Relaxed structures from a DFT study of Cu(CH3N(CH3)CH2C(CH3)O) adsorbed on Al-terminated θ-CuAl2(001)

They can include metastable forms and reference structures, such as a clean host or a free molecule. Learned potentials proposed many of the starting structures, and made any amorphous part.

A slab (Al64C5Cu25H11NO), relaxed in rev-vdW-DF2 with the first 48 atoms held:
107
Lattice="12.0884 0 0 0 12.0884 0 0 0 25" pbc="T T F"
Al 3.979 0.957 6
Al 10.023 0.957 6
Al 0.957 2.065 6
Al 7.001 2.065 6
Al 5.088 3.979 6
Al 11.132 3.979 6
Al 2.065 5.088 6
Al 8.11 5.088 6
Al 3.979 7.001 6
Al 10.023 7.001 6
Al 0.957 8.11 6
Al 7.001 8.11 6
Al 5.088 10.023 6
Al 11.132 10.023 6
Al 2.065 11.132 6
Al 8.11 11.132 6
Cu 0 0 7.218
Cu 6.044 0 7.218
Cu 3.022 3.022 7.218
Cu 9.066 3.022 7.218
Cu 0 6.044 7.218
Cu 6.044 6.044 7.218
Cu 3.022 9.066 7.218
Cu 9.066 9.066 7.218
Al 2.065 0.957 8.435
Al 8.11 0.957 8.435
Al 5.088 2.065 8.435
Al 11.132 2.065 8.435
Al 0.957 3.979 8.435
Al 7.001 3.979 8.435
Al 3.979 5.088 8.435
Al 10.023 5.088 8.435
Al 2.065 7.001 8.435
Al 8.11 7.001 8.435
Al 5.088 8.11 8.435
Al 11.132 8.11 8.435
Al 0.957 10.023 8.435
Al 7.001 10.023 8.435
Al 3.979 11.132 8.435
Al 10.023 11.132 8.435
Cu 0 0 9.653
Cu 6.044 0 9.653
Cu 3.022 3.022 9.653
Cu 9.066 3.022 9.653
Cu 0 6.044 9.653
Cu 6.044 6.044 9.653
Cu 3.022 9.066 9.653
Cu 9.066 9.066 9.653
Al 10.025 6.954 10.672
Al 9.979 0.912 10.788
Al 3.963 0.966 10.849
Al 0.957 2.08 10.819
Al 6.988 2.1 10.805
Al 5.12 4.002 10.809
Al 11.139 3.97 10.777
Al 8.095 5.02 10.832
Al 2.093 5.099 10.803
Al 3.992 6.981 10.793
Al 0.928 8.114 10.82
Al 5.092 10.023 10.803
Al 11.113 10.011 10.829
Al 8.086 11.106 10.823
Al 2.069 11.153 10.81
Al 6.983 8.139 10.892
Cu 5.982 0.075 12.11
Cu 3.067 3.023 12.127
Cu 9.075 2.986 12.109
Cu 2.952 9.082 12.082
Cu 12.076 12.073 12.1
Cu 12.077 6.027 12.157
Cu 6.173 6.101 12.196
Cu 9.006 9.01 12.228
Al 8.74 6.581 12.897
Al 11.247 8.22 13.044
Al 2.084 0.924 13.12
Al 8.079 0.942 13.113
Al 11.186 1.986 13.075
Al 5.249 2.274 13.074
Al 1.053 3.934 13.119
Al 2.164 6.915 13.068
Al 4.875 8.157 13.126
Al 3.921 11.144 13.12
Al 9.965 11.173 13.114
Al 4.086 5.073 13.167
Al 0.967 10.081 13.169
Al 6.913 10.226 13.178
Al 7.126 4.085 13.43
Al 10.554 4.528 13.402
Cu 7.103 7.958 13.838
O 9.353 5.542 14.395
C 8.187 4.846 15.059
H 9.235 2.942 15.347
H 9.619 7.367 15.734
N 7.494 7.291 15.792
C 8.752 3.737 15.936
H 6.37 5.536 15.98
C 7.436 5.818 16.01
H 8.81 8.919 16.096
H 5.442 7.555 16.273
C 8.79 7.835 16.273
H 7.936 3.264 16.506
H 6.471 8.991 16.532
C 6.424 7.898 16.624
H 9.486 4.137 16.661
H 7.781 5.649 17.055
H 8.904 7.635 17.355
H 6.556 7.614 17.686

A slab (Al64C5Cu25H11NO), relaxed in rev-vdW-DF2 with the first 48 atoms held:
107
Lattice="12.0884 0 0 0 12.0884 0 0 0 25" pbc="T T F"
Al 3.979 0.957 6
Al 10.023 0.957 6
Al 0.957 2.065 6
Al 7.001 2.065 6
Al 5.088 3.979 6
Al 11.132 3.979 6
Al 2.065 5.088 6
Al 8.11 5.088 6
Al 3.979 7.001 6
Al 10.023 7.001 6
Al 0.957 8.11 6
Al 7.001 8.11 6
Al 5.088 10.023 6
Al 11.132 10.023 6
Al 2.065 11.132 6
Al 8.11 11.132 6
Cu 0 0 7.218
Cu 6.044 0 7.218
Cu 3.022 3.022 7.218
Cu 9.066 3.022 7.218
Cu 0 6.044 7.218
Cu 6.044 6.044 7.218
Cu 3.022 9.066 7.218
Cu 9.066 9.066 7.218
Al 2.065 0.957 8.435
Al 8.11 0.957 8.435
Al 5.088 2.065 8.435
Al 11.132 2.065 8.435
Al 0.957 3.979 8.435
Al 7.001 3.979 8.435
Al 3.979 5.088 8.435
Al 10.023 5.088 8.435
Al 2.065 7.001 8.435
Al 8.11 7.001 8.435
Al 5.088 8.11 8.435
Al 11.132 8.11 8.435
Al 0.957 10.023 8.435
Al 7.001 10.023 8.435
Al 3.979 11.132 8.435
Al 10.023 11.132 8.435
Cu 0 0 9.653
Cu 6.044 0 9.653
Cu 3.022 3.022 9.653
Cu 9.066 3.022 9.653
Cu 0 6.044 9.653
Cu 6.044 6.044 9.653
Cu 3.022 9.066 9.653
Cu 9.066 9.066 9.653
Al 5.134 3.934 10.742
Al 9.999 0.937 10.806
Al 3.988 0.969 10.846
Al 6.991 2.023 10.829
Al 0.953 2.062 10.835
Al 11.137 3.976 10.823
Al 8.138 5.099 10.812
Al 2.088 5.163 10.818
Al 3.988 7.008 10.838
Al 10.016 6.998 10.81
Al 0.963 8.105 10.814
Al 6.978 8.117 10.789
Al 5.072 10.007 10.814
Al 11.143 10.011 10.821
Al 2.087 11.16 10.79
Al 8.091 11.133 10.879
Cu 3.027 3.094 12.021
Cu 0.024 0.03 12.126
Cu 9.042 3.027 12.115
Cu 6.093 6.005 12.073
Cu 3.017 9.05 12.138
Cu 9.013 9.1 12.148
Cu 0.022 6.063 12.152
Cu 6.021 12.045 12.178
Al 6.887 3.835 13.037
Al 8.112 0.945 13.145
Al 11.079 2.046 13.136
Al 0.843 3.908 13.07
Al 4.083 5.093 13.088
Al 9.979 5.12 13.111
Al 8.12 6.991 13.121
Al 11.08 8.185 13.093
Al 6.722 9.757 13.082
Al 0.941 10.097 13.101
Al 3.842 11.235 13.061
Al 9.998 11.204 13.111
Al 1.997 1.093 13.347
Al 4.974 1.965 13.349
Al 4.89 7.817 13.328
Al 1.59 7.468 13.467
Cu 2.98 3.239 14.368
O 3.941 6.442 14.386
C 2.685 6.813 15.098
H 1.096 5.315 15.371
H 3.462 8.806 15.534
C 2.032 5.627 15.869
N 2.784 4.35 16.099
C 3.061 7.927 16.067
H 4.718 5.219 16.193
H 0.97 3.309 16.462
H 2.173 8.266 16.623
C 4.065 4.59 16.806
H 3.824 7.594 16.796
H 1.742 6.018 16.867
C 1.93 3.493 16.961
H 4.557 3.626 16.985
H 2.433 2.531 17.127
H 3.875 5.089 17.776
H 1.75 3.987 17.936

A slab (Al64C5Cu25H11NO), relaxed in rev-vdW-DF2 with the first 48 atoms held:
107
Lattice="12.0884 0 0 0 12.0884 0 0 0 25" pbc="T T F"
Al 3.979 0.957 6
Al 10.023 0.957 6
Al 0.957 2.065 6
Al 7.001 2.065 6
Al 5.088 3.979 6
Al 11.132 3.979 6
Al 2.065 5.088 6
Al 8.11 5.088 6
Al 3.979 7.001 6
Al 10.023 7.001 6
Al 0.957 8.11 6
Al 7.001 8.11 6
Al 5.088 10.023 6
Al 11.132 10.023 6
Al 2.065 11.132 6
Al 8.11 11.132 6
Cu 0 0 7.218
Cu 6.044 0 7.218
Cu 3.022 3.022 7.218
Cu 9.066 3.022 7.218
Cu 0 6.044 7.218
Cu 6.044 6.044 7.218
Cu 3.022 9.066 7.218
Cu 9.066 9.066 7.218
Al 2.065 0.957 8.435
Al 8.11 0.957 8.435
Al 5.088 2.065 8.435
Al 11.132 2.065 8.435
Al 0.957 3.979 8.435
Al 7.001 3.979 8.435
Al 3.979 5.088 8.435
Al 10.023 5.088 8.435
Al 2.065 7.001 8.435
Al 8.11 7.001 8.435
Al 5.088 8.11 8.435
Al 11.132 8.11 8.435
Al 0.957 10.023 8.435
Al 7.001 10.023 8.435
Al 3.979 11.132 8.435
Al 10.023 11.132 8.435
Cu 0 0 9.653
Cu 6.044 0 9.653
Cu 3.022 3.022 9.653
Cu 9.066 3.022 9.653
Cu 0 6.044 9.653
Cu 6.044 6.044 9.653
Cu 3.022 9.066 9.653
Cu 9.066 9.066 9.653
Al 2.113 5.127 10.749
Al 3.961 0.928 10.802
Al 10.011 0.931 10.789
Al 0.911 2.092 10.825
Al 6.994 2.067 10.825
Al 5.111 3.973 10.82
Al 8.117 5.105 10.789
Al 4.001 7.005 10.825
Al 10.024 6.976 10.79
Al 0.929 8.114 10.82
Al 5.104 10.005 10.805
Al 11.138 10.007 10.812
Al 2.063 11.132 10.831
Al 8.115 11.121 10.821
Al 11.122 4.009 10.892
Al 7.004 8.109 10.853
Cu 3.036 2.997 12.116
Cu 9.105 3.065 12.063
Cu 12.083 6.011 12.134
Cu 6.074 6.077 12.139
Cu 9.055 9.021 12.113
Cu 3.002 9.066 12.118
Cu 6.043 12.079 12.097
Cu 0.001 0.03 12.163
Al 1.021 3.96 12.998
Al 2.139 6.942 13.046
Al 8.11 0.787 13.145
Al 2.175 0.855 13.065
Al 5.128 2.062 13.104
Al 6.931 4.009 13.134
Al 3.987 5.088 13.118
Al 8.315 6.81 13.058
Al 11.1 8.061 13.147
Al 5.114 8.177 13.113
Al 0.866 9.943 13.089
Al 6.99 10.011 13.131
Al 4.01 11.099 13.136
Al 10.039 11.067 13.126
Al 11.009 1.953 13.233
Al 10.193 4.996 13.575
Cu 8.727 2.819 14.344
O 12.07 3.137 14.325
H 0.801 5.626 15.115
C 11.288 4.125 15.193
C 0.227 5.038 15.848
H 8.887 5.267 16.134
H 11.051 2.27 16.267
N 9.152 3.168 16.27
C 10.638 3.291 16.312
H 0.946 4.465 16.465
H 11.799 5.76 16.501
H 7.444 4.357 16.65
C 8.535 4.426 16.747
H 9.143 1.113 16.769
H 7.619 1.979 17.099
C 8.713 2.053 17.136
H 10.911 3.707 17.303
H 8.805 4.604 17.806
H 9.031 2.224 18.182

A slab (Al64C5Cu25H11NO), relaxed in rev-vdW-DF2 with the first 48 atoms held:
107
Lattice="12.0884 0 0 0 12.0884 0 0 0 25" pbc="T T F"
Al 3.979 0.957 6
Al 10.023 0.957 6
Al 0.957 2.065 6
Al 7.001 2.065 6
Al 5.088 3.979 6
Al 11.132 3.979 6
Al 2.065 5.088 6
Al 8.11 5.088 6
Al 3.979 7.001 6
Al 10.023 7.001 6
Al 0.957 8.11 6
Al 7.001 8.11 6
Al 5.088 10.023 6
Al 11.132 10.023 6
Al 2.065 11.132 6
Al 8.11 11.132 6
Cu 0 0 7.218
Cu 6.044 0 7.218
Cu 3.022 3.022 7.218
Cu 9.066 3.022 7.218
Cu 0 6.044 7.218
Cu 6.044 6.044 7.218
Cu 3.022 9.066 7.218
Cu 9.066 9.066 7.218
Al 2.065 0.957 8.435
Al 8.11 0.957 8.435
Al 5.088 2.065 8.435
Al 11.132 2.065 8.435
Al 0.957 3.979 8.435
Al 7.001 3.979 8.435
Al 3.979 5.088 8.435
Al 10.023 5.088 8.435
Al 2.065 7.001 8.435
Al 8.11 7.001 8.435
Al 5.088 8.11 8.435
Al 11.132 8.11 8.435
Al 0.957 10.023 8.435
Al 7.001 10.023 8.435
Al 3.979 11.132 8.435
Al 10.023 11.132 8.435
Cu 0 0 9.653
Cu 6.044 0 9.653
Cu 3.022 3.022 9.653
Cu 9.066 3.022 9.653
Cu 0 6.044 9.653
Cu 6.044 6.044 9.653
Cu 3.022 9.066 9.653
Cu 9.066 9.066 9.653
Al 9.987 0.936 10.743
Al 6.978 2.061 10.731
Al 5.063 3.974 10.73
Al 3.997 0.959 10.839
Al 0.888 2.114 10.795
Al 2.119 5.126 10.764
Al 4.021 7.002 10.839
Al 10.015 6.988 10.778
Al 0.948 8.126 10.816
Al 7.03 8.053 10.844
Al 5.134 9.963 10.776
Al 11.155 10.011 10.819
Al 2.09 11.144 10.805
Al 8.118 11.126 10.819
Al 11.07 4.012 10.893
Al 8.123 5.098 10.916
Cu 0.017 0.014 12.134
Cu 3 2.995 12.144
Cu 0.076 6.045 12.081
Cu 3.031 9.072 12.11
Cu 9.101 9.114 12.099
Cu 6.066 12.048 12.107
Cu 8.988 3.086 12.174
Cu 6.113 5.943 12.256
Al 2.105 0.833 13.036
Al 8.185 0.882 13.034
Al 6.342 3.379 12.984
Al 0.957 3.942 13.027
Al 10.981 1.964 13.085
Al 3.885 5.152 13.086
Al 2.091 7.038 13.133
Al 8.292 7.095 13.122
Al 5.105 8.093 13.146
Al 0.894 9.941 13.09
Al 6.978 9.946 13.099
Al 4.045 11.019 13.132
Al 10.059 11.145 13.139
Al 11.123 8.075 13.152
Al 10.313 5.22 13.378
Al 4.631 1.523 13.531
Cu 7.985 4.834 13.82
O 11.864 3.11 14.295
C 11.035 4.181 15.012
H 9.676 2.516 15.279
H 0.742 5.365 15.402
H 7.48 2.43 15.823
C 9.906 3.476 15.772
N 8.609 4.221 15.815
C 12.016 4.86 15.952
H 9.426 6.147 16.165
C 7.595 3.339 16.43
H 6.629 3.86 16.462
H 0.384 4.128 16.643
C 8.723 5.447 16.632
H 11.514 5.632 16.554
H 7.74 5.935 16.681
H 10.204 3.24 16.818
H 7.892 3.055 17.458
H 9.063 5.205 17.658

A slab (Al64C5Cu25H11NO), relaxed in rev-vdW-DF2 with the first 48 atoms held:
107
Lattice="12.0884 0 0 0 12.0884 0 0 0 25" pbc="T T F"
Al 3.979 0.957 6
Al 10.023 0.957 6
Al 0.957 2.065 6
Al 7.001 2.065 6
Al 5.088 3.979 6
Al 11.132 3.979 6
Al 2.065 5.088 6
Al 8.11 5.088 6
Al 3.979 7.001 6
Al 10.023 7.001 6
Al 0.957 8.11 6
Al 7.001 8.11 6
Al 5.088 10.023 6
Al 11.132 10.023 6
Al 2.065 11.132 6
Al 8.11 11.132 6
Cu 0 0 7.218
Cu 6.044 0 7.218
Cu 3.022 3.022 7.218
Cu 9.066 3.022 7.218
Cu 0 6.044 7.218
Cu 6.044 6.044 7.218
Cu 3.022 9.066 7.218
Cu 9.066 9.066 7.218
Al 2.065 0.957 8.435
Al 8.11 0.957 8.435
Al 5.088 2.065 8.435
Al 11.132 2.065 8.435
Al 0.957 3.979 8.435
Al 7.001 3.979 8.435
Al 3.979 5.088 8.435
Al 10.023 5.088 8.435
Al 2.065 7.001 8.435
Al 8.11 7.001 8.435
Al 5.088 8.11 8.435
Al 11.132 8.11 8.435
Al 0.957 10.023 8.435
Al 7.001 10.023 8.435
Al 3.979 11.132 8.435
Al 10.023 11.132 8.435
Cu 0 0 9.653
Cu 6.044 0 9.653
Cu 3.022 3.022 9.653
Cu 9.066 3.022 9.653
Cu 0 6.044 9.653
Cu 6.044 6.044 9.653
Cu 3.022 9.066 9.653
Cu 9.066 9.066 9.653
Al 3.977 0.944 10.815
Al 10.006 0.953 10.821
Al 0.928 2.09 10.824
Al 6.977 2.068 10.786
Al 5.072 3.961 10.797
Al 11.121 3.988 10.806
Al 2.076 5.108 10.81
Al 3.977 6.994 10.814
Al 10.018 6.963 10.831
Al 0.952 8.128 10.811
Al 7.019 8.07 10.84
Al 5.135 9.991 10.813
Al 11.144 10.04 10.824
Al 8.117 11.131 10.829
Al 2.088 11.153 10.811
Al 8.131 5.135 10.871
Cu 0.002 0.029 12.118
Cu 2.997 3.02 12.118
Cu 9.048 3.094 12.141
Cu 6.049 6.038 12.143
Cu 12.085 6.059 12.123
Cu 9.058 8.996 12.051
Cu 3.036 9.079 12.111
Cu 6.067 12.049 12.124
Al 6.82 3.827 12.969
Al 2.116 0.907 13.088
Al 8.107 0.987 13.103
Al 11.121 2.099 13.125
Al 0.912 3.954 13.097
Al 3.923 5.112 13.098
Al 2.095 7.003 13.115
Al 5.101 8.197 13.079
Al 11.227 8.189 13.064
Al 0.974 10.056 13.12
Al 3.981 11.148 13.116
Al 5.015 1.976 13.168
Al 10.038 11.246 13.186
Al 10.178 5.004 13.287
Al 7.074 10.096 13.277
Al 7.698 7.317 13.518
Cu 9.266 9.235 14.372
O 9.703 5.812 14.78
H 7.473 4.405 15.052
C 8.447 6.359 15.222
C 7.565 5.238 15.771
H 11.203 7.298 15.899
H 6.547 5.582 16.012
N 9.498 8.506 16.243
H 11.559 9.008 16.316
C 8.635 7.301 16.417
C 10.912 8.147 16.528
H 8.022 4.792 16.676
H 7.63 7.658 16.692
H 8.052 9.868 16.985
H 9.745 10.425 17.098
C 9.082 9.556 17.203
H 9.036 6.729 17.283
H 11.015 7.858 17.591
H 9.142 9.177 18.241
